Relaxed structures from a DFT study of an O vacancy near the interface of amorphous HfO2 on amorphous InGaZnO4

They can include metastable forms and reference structures, such as a clean host or a free molecule. Learned potentials proposed many of the starting structures, and made any amorphous part.

A periodic cell (Ga20Hf40In20O159Zn20), relaxed in r2SCAN:
259
Lattice="11 0 0 0 11 0 0 0 26.3517" pbc="T T T"
O 7.82 1.032 0.054
O 6.042 8.355 0.102
In 1.707 9.286 0.174
O 5.173 0.021 0.44
O 4.287 5.706 0.493
O 3.414 8.259 0.682
In 9.448 2.241 0.833
Ga 1.162 4.399 0.835
O 9.991 5.751 0.756
Zn 5.284 1.961 1.001
O 0.172 7.957 1.024
O 7.608 9.768 1.517
Zn 6.983 7.553 1.631
O 7.119 5.435 1.749
In 4.817 9.525 1.813
In 9.69 9.541 1.849
O 0.772 10.225 1.854
In 1.907 0.959 1.974
Zn 7.306 0.574 2.09
Ga 0.646 6.479 2.071
O 1.16 2.977 2.162
O 3.773 1.933 2.268
O 6.69 2.406 2.348
Ga 8.932 5.535 2.268
In 3.654 6.53 2.299
O 8.737 7.535 2.42
O 9.312 0.811 2.595
O 9.275 3.63 2.592
O 5.366 7.725 2.806
Zn 6.137 4.161 2.898
O 3.159 10.262 2.924
O 1.899 7.521 3.023
Zn 3.006 3.379 3.226
O 5.874 10.779 3.4
O 4.413 4.775 3.456
O 10.476 5.905 3.508
Ga 1.544 9.324 3.499
Zn 4.23 0.722 3.799
In 0.112 3.872 3.801
Zn 8.183 2.485 3.852
O 10.473 9.282 3.916
O 1.227 0.831 4.104
In 10.239 0.395 4.546
In 9.232 7.59 4.513
O 7.729 5.999 4.552
O 1.977 4.121 4.68
In 5.886 7.257 4.778
Ga 6.9 10.387 4.847
O 3.745 6.888 4.895
O 6.76 3.308 4.998
O 7.403 8.681 5.043
O 8.208 0.712 5.205
O 10.138 2.717 5.199
O 3.741 1.733 5.361
O 2.007 9.371 5.36
In 3.665 4.911 5.586
Ga 7.284 4.824 5.89
Zn 5.432 2.191 6.035
In 2.003 0.63 6.053
Ga 3.037 8.04 6.107
O 5.989 0.123 6.296
O 5.666 5.651 6.31
O 9.976 7.509 6.473
O 10.972 10.758 6.473
O 4.798 8.498 6.687
Zn 0.424 8.809 6.755
Ga 10.635 3.086 6.939
Ga 7.753 1.014 7.068
O 8.343 4.912 7.402
O 1.886 7.445 7.394
Ga 4.893 10.176 7.444
O 0.083 4.784 7.469
O 1 1.944 7.591
O 3.307 4.523 7.591
Ga 9.769 6.114 7.605
O 3.125 10.686 7.641
O 6.471 2.282 7.677
Zn 5.568 6.991 7.74
O 9.198 2.188 7.766
O 8.459 10.614 8.043
Zn 1.755 5.63 8.103
In 10.406 0.407 8.421
O 7.211 7.294 8.69
O 0.594 9.541 8.814
In 7.803 3.482 8.926
O 5.744 10.444 9.021
Zn 2.023 2.298 9.149
Ga 2.378 10.006 9.227
Ga 4.212 4.551 9.276
O 4.521 6.464 9.263
O 10.255 6.704 9.339
In 7.558 9.224 9.254
Zn 5.501 1.412 9.434
O 3.937 2.689 9.545
O 6.101 4.492 10.014
O 3.641 8.924 9.992
O 2.406 5.413 10.113
Ga 10.895 8.365 10.077
O 2.151 0.483 10.249
O 7.177 1.97 10.271
O 10.101 0.938 10.391
Ga 3.154 7.16 10.541
O 9.021 3.988 10.589
In 6.333 6.617 10.56
O 9.268 9.065 10.602
Ga 9.631 5.712 10.784
O 1.353 2.771 10.939
O 1.393 7.922 11.071
O 6.478 8.798 11.078
Ga 4.907 9.857 11.107
O 5.052 0.683 11.3
In 8.326 0.666 11.358
Zn 0.654 0.624 11.549
In 3.383 1.853 11.566
Ga 1.704 4.425 11.641
O 8.182 6.455 11.622
Zn 6.756 3.348 11.702
O 0.002 5.233 11.906
O 4.542 6.763 11.88
O 3.494 3.932 12.142
In 9.86 3.247 12.451
In 8.578 8.463 12.553
O 0.278 9.963 12.553
O 4.217 9.426 12.783
O 7.926 2.179 12.883
Ga 4.461 5.243 12.889
Ga 1.054 8.339 12.962
O 8.064 10.516 13.019
O 6.184 4.542 13.138
O 10.775 1.567 13.181
O 2.629 1.02 13.312
O 2.008 6.702 13.446
O 10.386 7.498 13.36
Zn 5.507 8.268 13.49
O 1.166 3.924 13.588
Zn 7.752 5.803 13.712
O 7.207 7.637 13.838
Zn 10.276 10.734 13.949
O 9.382 4.618 13.981
Hf 0.219 5.735 14.13
Zn 3.27 10.334 14.156
Hf 1.426 2.129 14.466
Hf 7.416 0.979 14.622
O 4.254 5.53 14.717
O 1.841 8.868 14.735
O 5.648 2.266 15.061
Hf 2.981 7.147 15.269
O 4.702 8.23 15.323
Hf 5.663 4.244 15.399
O 8.968 10.896 15.381
O 0.663 0.329 15.51
O 8.421 2.368 15.721
O 7.338 5.209 15.667
O 6.091 10.838 15.72
O 2.874 2.632 15.839
O 1.64 5.666 15.831
O 0.082 2.806 15.926
O 10.192 6.026 15.912
O 3.342 10.751 16.055
Hf 9.181 4.279 16.194
Hf 4.519 1.276 16.524
Hf 9.993 1.169 16.577
Hf 1.291 9.748 16.714
Hf 5.838 9.047 16.777
O 7.507 8.036 16.931
O 2.39 7.867 17.135
O 10.793 8.268 17.131
O 5.375 4.276 17.331
Hf 0.588 6.422 17.45
Hf 1.759 3.366 17.477
O 10.873 4.346 17.658
O 10.477 10.616 17.812
O 5.08 7.411 17.905
O 5.847 1.477 18.038
O 8.297 4.619 17.956
Hf 9.027 8.755 18.141
Hf 6.74 6.115 18.152
O 9.316 1.974 18.314
O 3.46 2.282 18.258
O 2.236 10.279 18.345
O 5.086 9.927 18.512
O 7.938 10.399 18.542
O 2.097 5.153 18.56
O 1.011 2.002 18.659
Hf 3.531 8.504 19.003
Hf 5.215 3.22 19.157
O 8.109 7.19 19.215
Hf 9.819 3.763 19.306
O 10.568 6.142 19.321
Hf 6.298 0.252 19.742
Hf 9.665 0.405 19.655
Hf 2.542 0.851 19.68
O 5.813 5.299 19.689
O 1.643 7.779 19.677
O 9.968 9.011 19.962
O 6.83 2.517 20.182
O 4.543 1.27 20.37
Hf 1.362 5.774 20.376
O 8.607 4.762 20.52
O 0.518 0.185 20.619
O 4.24 7.586 20.648
O 2.988 9.924 20.601
O 9.689 2.194 20.788
O 4.131 3.824 20.776
O 0.395 4.049 20.752
O 8.085 0.173 20.912
Hf 9.24 6.65 20.929
Hf 0.785 9.133 21.029
O 2.25 2.006 21.384
O 5.971 9.905 21.424
Hf 4.634 5.701 21.572
O 0.133 7.042 21.744
Hf 7.543 3.542 21.769
Hf 0.371 2.243 21.906
O 7.913 7.814 21.872
O 2.52 5.933 21.99
Hf 4.167 9.209 22.242
Hf 4.11 2.317 22.312
O 6.473 5.19 22.27
Hf 7.884 9.782 22.39
O 2.072 8.687 22.582
O 10.047 9.589 22.565
O 4.011 0.196 22.825
O 6.145 2.418 22.87
O 8.914 5.575 22.867
O 5.065 7.357 23.09
O 4.128 4.269 23.205
O 8.688 2.904 23.317
O 0.608 0.84 23.481
Hf 7.165 6.725 23.523
Hf 1.505 6.979 23.454
O 0.373 3.401 23.586
O 8.471 0.129 23.994
O 7.196 8.774 24.091
O 3.239 2.086 24.266
Hf 9.71 4.426 24.401
Hf 10.369 10.463 24.364
O 6.075 0.305 24.544
O 3.919 9.241 24.515
Hf 7.265 1.984 24.591
O 0.018 6.079 24.552
O 2.907 6.335 24.708
O 0.574 8.686 24.831
Hf 4.083 0.225 24.856
O 5.811 5.781 24.92
Hf 1.208 2.099 25.067
Hf 4.087 4.321 25.177
O 8.34 6.374 25.204
Hf 4.517 7.403 25.357
O 5.587 2.993 25.715
O 8.287 3.572 25.696
Hf 10.028 7.317 25.797
Hf 7.208 10.021 25.778
O 10.726 0.899 25.924
O 9.251 9.299 25.885
O 2.344 0.38 26.128
O 10.886 3.464 26.093
O 2.408 3.604 26.071
Zn 7.002 4.963 26.235

A periodic cell (Ga20Hf40In20O159Zn20, charge +2), relaxed in r2SCAN:
259
Lattice="11 0 0 0 11 0 0 0 26.3517" pbc="T T T"
O 5.993 8.321 0.118
In 1.671 9.438 0.073
O 4.081 5.66 0.536
O 5.298 10.98 0.476
Ga 0.875 4.155 0.676
O 3.305 8.276 0.699
O 0.008 5.739 0.906
Zn 5.273 1.914 0.996
O 10.988 8.288 1.015
In 8.887 2.496 1.054
In 9.895 10.147 1.311
O 7.833 9.655 1.448
Zn 7.176 7.667 1.593
In 4.774 9.471 1.762
O 7.042 5.327 1.877
O 0.946 10.331 1.975
Zn 7.271 0.41 2.065
In 2.025 1.06 2.086
O 6.885 2.375 2.16
O 1.296 3.232 2.236
Ga 0.117 6.974 2.344
O 8.949 7.231 2.338
O 3.897 1.966 2.39
In 3.652 6.546 2.356
O 9.334 0.873 2.572
O 9.287 3.731 2.781
O 5.456 7.71 2.752
Zn 6.061 3.972 2.938
Ga 8.622 5.477 2.874
O 1.799 7.482 2.956
O 3.266 10.238 3.021
Zn 3.076 3.367 3.403
O 5.971 10.743 3.395
O 4.434 4.794 3.521
Ga 1.618 9.299 3.496
O 10.501 5.949 3.809
Zn 4.33 0.648 3.881
In 0.206 3.953 3.93
O 10.573 9.238 3.9
O 1.228 1.069 4.141
Zn 8.352 2.475 4.121
In 10.318 0.298 4.499
O 7.818 5.997 4.561
In 9.298 7.717 4.613
O 2.033 4.11 4.842
O 3.726 6.972 4.814
In 5.87 7.324 4.751
O 6.755 3.338 4.947
Ga 6.978 10.409 4.87
O 7.444 8.681 4.997
O 8.299 0.708 5.223
O 10.104 2.819 5.25
O 2.041 9.435 5.343
O 3.783 1.736 5.356
In 3.689 5.028 5.642
Ga 7.283 4.829 5.912
In 2.021 0.692 6.074
Zn 5.427 2.21 6.093
Ga 3.065 8.11 6.095
O 6.038 0.143 6.285
O 5.711 5.756 6.255
O 0.016 10.781 6.463
O 9.957 7.593 6.578
O 4.848 8.522 6.642
Zn 0.467 8.832 6.81
Ga 10.641 3.126 6.994
Ga 7.794 1.024 7.111
O 8.353 4.921 7.399
O 1.929 7.452 7.354
Ga 4.928 10.196 7.439
O 0.091 4.828 7.502
O 1.017 1.978 7.602
O 3.365 4.58 7.618
O 3.155 10.686 7.623
O 6.521 2.326 7.653
Ga 9.766 6.149 7.652
O 9.22 2.199 7.801
Zn 5.597 7.038 7.765
O 8.509 10.599 8.019
Zn 1.776 5.652 8.137
In 10.443 0.418 8.431
O 7.26 7.303 8.683
O 0.629 9.551 8.815
In 7.829 3.502 8.96
O 5.797 10.475 8.994
Zn 2.042 2.319 9.167
Ga 2.413 10.023 9.23
Ga 4.239 4.57 9.322
O 4.569 6.484 9.282
In 7.601 9.234 9.262
O 10.295 6.727 9.369
Zn 5.522 1.427 9.454
O 3.965 2.699 9.532
O 6.129 4.497 10.043
O 3.687 8.937 9.962
O 2.439 5.44 10.123
Ga 10.922 8.394 10.104
O 2.17 0.498 10.242
O 7.21 1.964 10.268
O 10.134 0.945 10.394
O 9.063 3.998 10.591
In 6.377 6.631 10.572
Ga 3.19 7.187 10.558
O 9.293 9.092 10.616
Ga 9.666 5.724 10.802
O 1.385 2.787 10.947
O 1.434 7.953 11.078
O 6.5 8.816 11.065
Ga 4.93 9.872 11.107
O 5.075 0.694 11.296
In 8.363 0.663 11.369
Zn 0.681 0.619 11.559
In 3.405 1.859 11.569
O 8.216 6.471 11.619
Zn 6.775 3.339 11.722
Ga 1.733 4.44 11.658
O 0.025 5.237 11.925
O 4.577 6.774 11.894
O 3.54 3.943 12.109
In 9.88 3.253 12.462
In 8.61 8.47 12.575
O 0.286 9.961 12.557
O 4.215 9.427 12.756
O 7.952 2.182 12.884
Ga 4.496 5.242 12.886
Ga 1.074 8.343 12.971
O 8.108 10.524 13.041
O 10.802 1.57 13.178
O 6.215 4.541 13.163
O 2.661 1.012 13.31
O 2.015 6.694 13.441
O 10.407 7.499 13.377
Zn 5.501 8.235 13.431
O 1.208 3.931 13.578
Zn 7.775 5.81 13.735
O 7.204 7.624 13.8
O 9.384 4.618 13.999
Zn 10.297 10.743 13.96
Hf 0.222 5.726 14.138
Zn 3.308 10.331 14.157
Hf 1.457 2.135 14.449
Hf 7.457 0.986 14.635
O 4.253 5.506 14.712
O 1.87 8.87 14.727
O 5.681 2.275 15.06
Hf 2.989 7.119 15.249
O 4.69 8.219 15.255
Hf 5.674 4.24 15.389
O 9.01 10.912 15.413
O 0.701 0.332 15.518
O 8.461 2.38 15.73
O 7.324 5.244 15.724
O 6.104 10.874 15.71
O 2.903 2.626 15.834
O 1.635 5.643 15.821
O 0.125 2.819 15.896
O 10.189 6.016 15.932
O 3.408 10.729 16.069
Hf 9.174 4.286 16.229
Hf 4.536 1.297 16.523
Hf 10.046 1.198 16.599
O 7.516 8.245 16.71
Hf 5.78 9.084 16.7
Hf 1.308 9.728 16.673
O 10.826 8.273 17.05
O 2.41 7.834 17.117
O 5.372 4.251 17.332
Hf 0.605 6.415 17.432
Hf 1.743 3.33 17.46
O 10.835 4.273 17.679
O 5.082 7.402 17.85
O 10.437 10.594 17.817
Hf 9.005 8.839 17.93
O 8.257 4.595 18.003
O 5.855 1.465 18.066
Hf 6.626 6.046 18.101
O 9.302 1.985 18.319
O 3.458 2.257 18.267
O 2.232 10.205 18.339
O 1.018 1.861 18.534
O 2.08 5.112 18.541
O 5.066 9.893 18.522
O 7.927 10.435 18.53
O 8.043 7.246 18.985
Hf 3.504 8.463 18.977
Hf 5.22 3.208 19.188
O 10.553 6.071 19.24
Hf 9.716 3.803 19.339
Hf 9.575 0.427 19.633
Hf 2.52 0.816 19.622
O 1.615 7.711 19.633
Hf 6.242 0.175 19.708
O 5.745 5.308 19.673
O 9.925 8.814 19.857
O 6.861 2.672 20.222
O 4.558 1.257 20.379
Hf 1.303 5.693 20.354
O 0.426 0.13 20.585
Hf 9.212 6.894 20.632
O 4.194 7.558 20.646
O 2.93 9.884 20.601
O 0.396 3.95 20.72
O 8.651 4.908 20.654
O 9.623 2.191 20.795
O 4.072 3.799 20.777
O 8.015 0.1 20.907
Hf 0.758 9.075 20.962
O 2.212 1.909 21.352
O 5.902 9.796 21.396
Hf 4.537 5.685 21.553
O 0.057 6.929 21.688
Hf 0.327 2.164 21.874
Hf 7.547 3.627 21.864
O 7.858 7.646 21.91
O 2.457 5.865 21.97
Hf 4.073 9.159 22.244
Hf 4.06 2.281 22.282
O 6.325 5.196 22.28
Hf 7.754 9.657 22.327
O 10.018 9.388 22.395
O 1.993 8.599 22.55
O 4.031 0.145 22.827
O 6.102 2.424 22.887
O 4.03 4.195 23.238
O 8.564 5.229 23.199
O 4.925 7.329 23.153
O 8.675 2.671 23.349
Hf 1.39 6.871 23.418
O 0.501 0.71 23.451
O 0.336 3.231 23.619
Hf 7.068 6.623 23.599
O 8.436 10.951 23.888
O 7.054 8.675 24.046
O 3.062 1.953 24.188
Hf 10.301 10.213 24.174
Hf 9.67 4.168 24.409
O 6.083 0.191 24.498
O 10.899 5.881 24.509
Hf 7.188 1.895 24.554
O 3.767 9.265 24.606
O 2.818 6.284 24.7
O 0.558 8.445 24.777
Hf 4.116 0.239 24.852
O 5.712 5.731 25.004
Hf 1.167 1.812 25.056
Hf 3.966 4.274 25.183
Hf 4.378 7.382 25.374
O 8.323 6.444 25.491
O 5.374 2.782 25.633
O 9.19 9.118 25.637
O 8.087 3.58 25.715
Hf 7.213 9.897 25.697
Hf 10.121 7.222 25.83
O 0.005 0.162 25.944
O 2.188 3.565 25.935
O 10.637 2.993 26.189
O 2.514 0.501 26.273
O 7.941 0.9 26.318
Zn 6.995 5.123 26.329

A periodic cell (Ga20Hf40In20O159Zn20, charge +2), relaxed in r2SCAN:
259
Lattice="11 0 0 0 11 0 0 0 26.3517" pbc="T T T"
O 6.014 8.368 0.082
In 1.7 9.462 0.074
O 5.317 0.033 0.463
O 4.15 5.679 0.521
Ga 0.962 4.154 0.669
O 3.351 8.3 0.723
O 0.307 5.799 0.942
Zn 5.308 1.96 0.982
In 8.948 2.52 1
O 0.085 8.352 1.055
Zn 7.18 7.676 1.5
O 7.854 9.681 1.454
In 9.937 10.093 1.511
O 9 7.013 1.597
In 4.851 9.507 1.733
O 6.97 5.323 1.861
Zn 7.319 0.464 2.027
In 2.061 1.127 2.072
O 1.043 10.351 2.083
O 6.931 2.417 2.152
O 1.329 3.244 2.261
In 3.735 6.559 2.325
Ga 0.3 7.033 2.329
O 3.934 2.036 2.387
O 9.371 0.959 2.576
O 9.331 3.828 2.709
Ga 8.632 5.56 2.698
O 5.525 7.748 2.73
Zn 6.055 3.985 2.95
O 1.924 7.533 3.019
O 3.426 10.301 3.052
O 6.054 10.807 3.387
Zn 3.061 3.371 3.489
O 4.425 4.822 3.537
Ga 1.871 9.356 3.469
O 10.416 6.147 3.706
O 10.259 9.324 3.747
Zn 4.445 0.758 3.868
In 0.184 4.083 3.877
Zn 8.389 2.522 4.041
O 1.261 1.123 4.163
O 7.86 6.122 4.434
In 10.351 0.334 4.502
In 5.881 7.423 4.747
In 9.301 7.78 4.731
O 1.983 4.272 4.831
O 3.769 7.051 4.829
O 6.811 3.42 4.902
Ga 7.034 10.482 4.875
O 7.446 8.746 5.086
O 8.34 0.786 5.234
O 10.104 2.956 5.22
O 3.803 1.879 5.307
O 2.025 9.462 5.322
In 3.712 5.101 5.623
Ga 7.351 4.929 5.822
In 2.049 0.778 6.075
Zn 5.461 2.311 6.069
Ga 3.087 8.171 6.113
O 6.032 0.232 6.247
O 5.775 5.829 6.213
O 0.045 10.813 6.464
O 10.001 7.648 6.645
O 4.862 8.587 6.655
Zn 0.505 8.887 6.878
Ga 10.653 3.203 6.967
Ga 7.814 1.101 7.105
O 8.38 4.986 7.346
O 1.958 7.515 7.374
Ga 4.954 10.271 7.419
O 0.109 4.888 7.533
O 1.029 2.046 7.58
O 6.539 2.398 7.631
O 3.397 4.637 7.589
O 3.165 10.735 7.599
Ga 9.777 6.196 7.708
Zn 5.632 7.079 7.75
O 9.245 2.266 7.79
O 8.514 10.662 8.008
Zn 1.802 5.697 8.134
In 10.45 0.48 8.424
O 7.287 7.346 8.679
O 0.639 9.605 8.843
In 7.827 3.568 8.938
O 5.813 10.543 8.974
Zn 2.027 2.379 9.173
Ga 2.433 10.081 9.226
Ga 4.253 4.619 9.304
O 4.574 6.544 9.257
In 7.599 9.288 9.252
O 10.293 6.782 9.411
Zn 5.513 1.475 9.467
O 3.959 2.751 9.533
O 6.13 4.551 10.014
O 3.686 8.993 9.983
O 2.46 5.468 10.111
Ga 10.925 8.457 10.144
O 2.164 0.555 10.228
O 7.211 2.013 10.244
O 10.14 0.98 10.391
O 9.05 4.047 10.585
In 6.367 6.679 10.567
Ga 3.196 7.226 10.55
O 9.278 9.141 10.618
Ga 9.655 5.769 10.832
O 1.363 2.835 10.944
O 6.488 8.849 11.046
O 1.442 7.965 11.087
Ga 4.928 9.902 11.147
O 5.055 0.729 11.299
In 8.359 0.7 11.352
Zn 0.682 0.618 11.563
In 3.385 1.9 11.579
O 8.194 6.508 11.634
Zn 6.79 3.374 11.712
Ga 1.726 4.483 11.658
O 0.025 5.266 11.928
O 4.567 6.8 11.883
O 3.504 3.971 12.145
In 9.891 3.26 12.445
O 0.266 9.94 12.53
In 8.587 8.495 12.575
O 4.232 9.452 12.797
O 7.943 2.197 12.867
Ga 4.484 5.276 12.887
Ga 1.06 8.324 12.98
O 8.018 10.536 12.991
O 6.196 4.559 13.141
O 10.763 1.546 13.16
O 2.593 0.999 13.277
O 2.007 6.67 13.446
O 10.385 7.501 13.376
Zn 5.506 8.282 13.515
O 1.14 3.906 13.59
Zn 7.749 5.824 13.75
O 7.208 7.656 13.842
Zn 10.285 10.721 13.945
O 9.365 4.618 13.977
Hf 0.201 5.724 14.151
Zn 3.247 10.329 14.161
Hf 1.403 2.11 14.455
Hf 7.394 0.952 14.598
O 4.247 5.507 14.718
O 1.836 8.841 14.731
O 5.624 2.233 15.023
Hf 2.971 7.104 15.273
O 4.675 8.208 15.319
Hf 5.646 4.206 15.382
O 8.949 10.864 15.353
O 0.638 0.286 15.505
O 8.398 2.335 15.708
O 7.305 5.194 15.692
O 6.07 10.812 15.712
O 2.85 2.602 15.822
O 1.615 5.632 15.834
O 0.053 2.76 15.905
O 10.165 5.991 15.93
O 3.317 10.723 16.06
Hf 9.155 4.242 16.195
Hf 4.491 1.25 16.497
Hf 9.963 1.129 16.566
Hf 1.252 9.691 16.697
Hf 5.804 9.024 16.772
O 7.467 8.011 16.886
O 2.369 7.817 17.131
O 10.776 8.218 17.119
O 5.331 4.209 17.314
Hf 1.713 3.3 17.464
Hf 0.573 6.371 17.465
O 10.834 4.278 17.646
O 10.404 10.554 17.812
O 5.042 7.357 17.893
O 5.791 1.422 18.034
O 8.257 4.556 17.959
Hf 6.674 6.042 18.123
Hf 8.984 8.704 18.089
O 3.403 2.221 18.249
O 9.266 1.941 18.297
O 2.185 10.191 18.343
O 5.033 9.866 18.522
O 7.886 10.34 18.54
O 0.957 1.901 18.615
O 2.062 5.064 18.561
Hf 3.486 8.429 18.987
Hf 5.138 3.166 19.141
O 8.048 7.122 19.152
Hf 9.759 3.744 19.302
O 10.527 6.017 19.314
Hf 9.582 0.388 19.619
Hf 2.465 0.778 19.646
Hf 6.226 0.192 19.722
O 5.761 5.221 19.686
O 1.597 7.663 19.652
O 9.911 8.757 19.936
O 6.756 2.457 20.165
O 4.465 1.21 20.36
Hf 1.322 5.668 20.387
O 8.551 4.74 20.537
O 0.408 0.078 20.591
O 2.907 9.841 20.603
O 4.195 7.522 20.651
O 9.604 2.152 20.776
O 4.047 3.772 20.773
O 0.352 3.949 20.772
O 8.025 0.093 20.898
Hf 9.192 6.662 20.851
Hf 0.721 9.024 20.995
O 2.151 1.891 21.374
O 5.892 9.826 21.398
Hf 4.563 5.649 21.565
Hf 7.446 3.5 21.723
O 0.089 6.896 21.747
O 7.787 7.7 21.848
Hf 0.276 2.167 21.907
O 2.481 5.855 21.998
Hf 4.068 9.141 22.228
Hf 4.007 2.245 22.272
O 6.383 5.137 22.311
Hf 7.762 9.672 22.322
O 10.018 9.359 22.453
O 1.992 8.588 22.587
O 4.006 0.121 22.82
O 6.049 2.349 22.839
O 8.829 5.51 22.88
O 4.952 7.327 23.139
O 4.053 4.177 23.228
O 8.573 2.814 23.278
O 0.452 0.715 23.49
Hf 7.119 6.648 23.549
Hf 1.402 6.869 23.472
O 0.257 3.255 23.635
O 8.456 10.954 23.926
O 7.078 8.677 24.044
O 3.029 1.925 24.169
Hf 10.311 10.168 24.238
Hf 9.598 4.356 24.3
O 6.084 0.205 24.48
Hf 7.165 1.938 24.534
O 10.959 5.883 24.624
O 3.768 9.265 24.618
O 2.869 6.267 24.708
Hf 4.114 0.24 24.839
O 0.57 8.421 24.847
O 5.748 5.764 24.977
Hf 1.135 1.824 25.068
Hf 3.989 4.312 25.168
O 8.395 6.242 25.281
Hf 4.419 7.4 25.354
O 5.414 2.82 25.607
O 8.12 3.603 25.662
O 9.174 9.043 25.652
Hf 7.257 9.943 25.68
O 2.259 3.532 25.936
O 0.012 0.131 26.014
Hf 10.081 7.194 25.963
O 10.692 3.02 26.214
O 2.523 0.52 26.291
O 7.923 0.95 26.302
Zn 6.984 5.106 26.316
